Relaxed point defects in ZnGeN2 (Pna21)

Each is one defect in a periodic cell, named by the atoms that it adds and removes. Nearby atoms may have rearranged, and its site needn't be the most stable one. Unless it was free, the lattice is the bulk crystal's, which may come from another functional.

One interstitial Be atom (BeGe16N32Zn16), loosely relaxed in r2SCAN:
65
Lattice="-5.4466 -6.4249 5.1876 5.4466 -6.4249 5.1876 -5.4466 6.4249 5.1876" pbc="T T T"
N 0.423 -2.401 1.948
Zn -0.695 -0.862 2.708
N -3.096 0.7 4.434
N -0.36 -3.909 4.493
N -3.248 -2.327 4.601
N -0.534 -0.879 4.665
Zn -4.968 -5.677 5.072
Zn -2.223 2.357 5.146
Ge -4.86 4.302 5.148
Zn 0.399 -5.621 5.203
Zn -2.252 -4 5.185
Zn 3.202 -4.042 5.156
Ge -5.02 -2.407 5.175
Ge 0.444 -2.396 5.193
Ge -2.336 -0.808 5.186
Zn -4.986 0.901 5.177
Be -4.182 -7.228 6.75
N 3.017 -7.142 7.007
N -5.085 -2.537 7.042
N 0.422 -2.452 7.044
N -2.401 -0.71 7.032
N -2.454 -7.132 7.076
N -4.824 -5.633 7.227
N 0.488 -5.494 7.238
N 3.295 -4.178 7.153
N -2.138 -4.03 7.224
N -4.934 0.933 7.206
N -2.165 2.278 7.186
Zn -0.47 -0.766 7.688
Zn 2.225 -8.841 7.753
Zn -0.463 -7.214 7.775
Ge 2.271 -5.616 7.762
Ge -5.845 -4.081 7.754
Ge -0.363 -3.928 7.84
Zn -3.198 -2.385 7.783
Zn -5.886 -0.797 7.797
Ge -3.168 0.806 7.774
Ge -5.841 2.461 7.812
Zn -3.072 -8.965 7.877
Ge -3.028 -5.499 7.866
N -0.35 -10.355 9.632
N -5.769 -3.963 9.612
N -8.535 -2.454 9.636
N -0.671 -0.825 9.647
N -8.476 0.77 9.586
N -3.169 0.752 9.637
N -3.016 -5.648 9.7
N -0.279 -3.763 9.695
N -3.213 -8.72 9.842
N -0.483 -7.289 9.805
N -3.296 -2.315 9.794
N -6.008 -0.879 9.83
Ge -7.849 -0.843 10.306
Ge -2.363 -0.785 10.311
Ge -2.249 -7.201 10.378
Zn -4.946 -5.616 10.359
Zn -2.173 -3.908 10.381
Ge -5.064 -2.404 10.352
N -2.31 -7.111 12.224
N -5.12 -2.483 12.225
N -4.873 -5.51 12.369
N -2.157 -4.041 12.387
Zn -3.092 -8.856 12.863
Ge -3.089 -5.577 12.926
Ge -5.84 -4.032 12.954

One interstitial Be atom (BeGe16N32Zn16, charge +1, atomic moments summing to 0.7 μB), loosely relaxed in r2SCAN:
65
Lattice="-5.4466 -6.4249 5.1876 5.4466 -6.4249 5.1876 -5.4466 6.4249 5.1876" pbc="T T T"
Zn -0.723 -0.847 2.72
N -3.094 0.712 4.441
N -0.344 -3.895 4.464
N -3.248 -2.317 4.603
N -0.536 -0.877 4.662
Zn -4.963 -5.654 5.083
Zn -2.239 2.387 5.145
Ge -4.951 4.163 5.12
Zn 0.438 -5.605 5.181
Zn -2.245 -3.986 5.163
Zn 3.199 -4.027 5.177
Ge -5.019 -2.41 5.174
Ge 0.444 -2.388 5.195
Ge -2.334 -0.801 5.197
Zn -4.99 0.85 5.171
Be -4.208 -7.231 6.812
N -2.503 -7.132 7.041
N 3.013 -7.133 7.012
N -5.077 -2.54 7.041
N 0.414 -2.46 7.049
N -2.377 -0.709 7.048
N -5.007 4.072 7.059
N -4.84 -5.641 7.227
N 0.485 -5.507 7.216
N 3.274 -4.148 7.182
N -2.149 -4.036 7.202
N -4.915 0.946 7.196
N -2.156 2.283 7.179
Zn -0.454 -0.766 7.712
Zn 2.226 -8.836 7.761
Zn -0.457 -7.22 7.773
Ge 2.263 -5.607 7.768
Ge -5.853 -4.071 7.76
Ge -0.379 -3.953 7.804
Zn -3.19 -2.385 7.778
Zn -5.867 -0.792 7.772
Ge -3.149 0.811 7.773
Ge -5.826 2.469 7.788
Zn -3.036 -8.969 7.874
Ge -3.04 -5.493 7.858
N -0.352 -10.359 9.634
N -5.786 -3.951 9.618
N -3.125 0.746 9.635
N -8.48 0.761 9.603
N -3.034 -5.661 9.69
N -0.318 -3.84 9.667
N -8.61 -2.372 9.715
N -0.607 -0.855 9.704
N -3.221 -8.719 9.828
N -0.499 -7.304 9.794
N -3.273 -2.314 9.792
N -5.97 -0.877 9.811
Ge -7.771 -0.808 10.304
Ge -2.341 -0.789 10.325
Ge -2.259 -7.208 10.38
Zn -4.963 -5.614 10.367
Zn -2.213 -3.936 10.385
Ge -5.043 -2.407 10.351
N -2.308 -7.115 12.232
N -5.115 -2.482 12.223
N -4.865 -5.515 12.378
N -2.149 -4.038 12.39
Zn -3.114 -8.837 12.901
Ge -3.081 -5.579 12.935
Ge -5.833 -4.032 12.953

One interstitial Be atom (BeGe40N80Zn40, charge +2), loosely relaxed in r2SCAN:
161
Lattice="0 12.8498 0 5.4466 6.4249 -10.3753 -10.8932 6.4249 -5.1876" pbc="T T T"
N -2.232 12.273 -13.746
N -5.067 16.763 -13.699
N -2.344 18.551 -13.692
N -5.042 23.213 -13.695
N -2.074 14.998 -13.584
N -4.958 13.736 -13.546
N -4.917 20.166 -13.542
N -2.182 21.591 -13.536
Zn -3.15 10.42 -12.977
Zn -5.93 12.025 -12.965
Ge -5.896 15.267 -12.962
Zn -3.202 16.891 -12.982
Zn -5.904 18.475 -12.978
Zn -0.449 18.51 -12.952
Ge -3.146 20.077 -12.966
Ge -0.405 21.647 -12.958
Ge -5.854 21.683 -12.969
Ge -3.262 13.648 -12.881
Ge -0.35 15.406 -12.86
Zn -0.366 11.829 -12.802
N -0.367 8.921 -11.093
N -3.103 13.571 -11.054
N 2.321 13.56 -11.125
N -5.812 15.337 -11.1
N -3.089 19.986 -11.1
N 2.357 19.989 -11.099
N -5.802 21.774 -11.102
N -3.237 10.546 -10.964
N -0.358 15.372 -11.037
N -3.236 16.939 -10.968
N 2.196 10.525 -10.942
N -5.974 11.96 -10.943
N -0.519 11.952 -10.875
N 2.203 16.958 -10.933
N -5.965 18.376 -10.948
N -0.516 18.387 -10.934
Zn -2.269 8.835 -10.377
Zn 3.181 8.831 -10.382
Ge -5.023 10.45 -10.384
Ge -7.755 12.043 -10.373
Ge 3.133 12.043 -10.38
Zn -7.719 15.258 -10.375
Zn 3.166 15.252 -10.379
Ge -5.023 16.862 -10.383
Ge -7.745 18.459 -10.379
Ge -2.296 18.465 -10.381
Ge 3.151 18.474 -10.372
Zn -4.995 20.071 -10.383
Zn 0.464 20.079 -10.364
Zn -7.709 21.69 -10.386
Ge 0.439 10.415 -10.333
Ge -2.307 12.037 -10.336
Zn -5.026 13.646 -10.339
Zn 0.461 13.654 -10.336
Zn -2.273 15.273 -10.338
Ge 0.445 16.906 -10.322
N 3.087 5.712 -8.507
N -5.073 10.359 -8.515
N 0.37 10.351 -8.48
N -7.806 12.137 -8.505
N -2.355 12.134 -8.485
N 3.091 12.138 -8.513
N -5.075 16.773 -8.513
N 0.374 16.79 -8.472
N -7.803 18.55 -8.504
N -2.359 18.552 -8.516
N 3.237 8.749 -8.352
N -7.646 8.755 -8.35
N -2.196 8.753 -8.354
N 3.261 15.176 -8.352
N 0.521 7.318 -8.342
N -4.924 13.74 -8.33
N 0.534 13.75 -8.332
N -7.649 15.165 -8.347
N -2.194 15.168 -8.335
N -4.922 20.168 -8.347
Ge -3.133 7.234 -7.808
Ge 2.297 7.231 -7.776
Ge -5.866 8.839 -7.804
Ge -0.421 8.828 -7.767
Zn -8.635 10.449 -7.793
Zn -3.178 10.436 -7.774
Zn 2.272 10.446 -7.773
Zn -5.91 12.048 -7.786
Zn -0.447 12.055 -7.769
Ge -8.601 13.655 -7.782
Ge -3.147 13.659 -7.764
Ge 2.316 13.662 -7.773
Ge -5.873 15.255 -7.781
Ge -0.417 15.26 -7.762
Zn -8.641 16.845 -7.809
Zn -3.176 16.859 -7.787
Zn 2.281 16.864 -7.772
Zn -5.896 18.468 -7.811
Zn -0.461 18.483 -7.774
Ge -8.591 20.084 -7.811
N -8.54 7.136 -5.931
N -3.063 7.137 -5.932
N 2.356 7.141 -5.911
N -5.814 8.932 -5.921
N -0.37 8.916 -5.904
N -8.543 13.561 -5.911
N -3.09 13.563 -5.902
N 2.368 13.564 -5.907
N -0.366 15.344 -5.901
N -5.817 15.351 -5.911
N -8.704 10.539 -5.752
N -5.972 11.959 -5.756
N -0.521 11.955 -5.751
N -8.709 16.918 -5.76
N -3.247 16.951 -5.762
N 2.201 4.102 -5.749
N -0.524 5.531 -5.748
N -3.245 10.529 -5.748
N 2.198 10.524 -5.748
N -5.97 18.392 -5.747
Zn -4.928 7.24 -5.337
Zn -7.741 8.871 -5.284
Ge -7.779 18.428 -5.286
Ge 0.424 4.016 -5.185
Ge -2.296 5.607 -5.197
Zn -10.447 7.222 -5.21
Zn 0.458 7.223 -5.189
Zn -2.26 8.841 -5.197
Ge -10.488 10.444 -5.197
Ge 0.419 10.439 -5.186
Ge -5.018 10.459 -5.198
Ge -7.747 12.049 -5.19
Ge -2.294 12.045 -5.181
Zn -10.443 13.645 -5.196
Zn -4.986 13.65 -5.191
Zn 0.461 13.646 -5.199
Zn -7.709 15.237 -5.19
Zn -2.263 15.255 -5.188
Ge -10.494 16.857 -5.193
Ge -5.015 16.858 -5.195
Be -6.637 7.159 -3.605
N -5.05 3.883 -3.328
N 0.36 3.933 -3.316
N -2.392 5.701 -3.329
N 0.348 10.34 -3.316
N -5.047 10.41 -3.316
N -2.339 12.135 -3.315
N -5.033 7.333 -3.172
N 0.51 7.31 -3.16
N -2.241 8.728 -3.166
N -4.907 13.733 -3.164
N 0.529 13.741 -3.169
N -2.19 15.161 -3.164
Ge -0.415 2.403 -2.599
Zn -3.148 3.983 -2.591
Zn -0.472 5.623 -2.604
Ge -3.168 7.21 -2.61
Ge -0.442 8.818 -2.596
Zn -3.137 10.458 -2.582
Zn -0.442 12.049 -2.601
Ge -3.13 13.65 -2.59
N -0.365 2.491 -0.729
N -0.386 8.911 -0.726
N -0.538 5.533 -0.573
N -0.52 11.955 -0.568
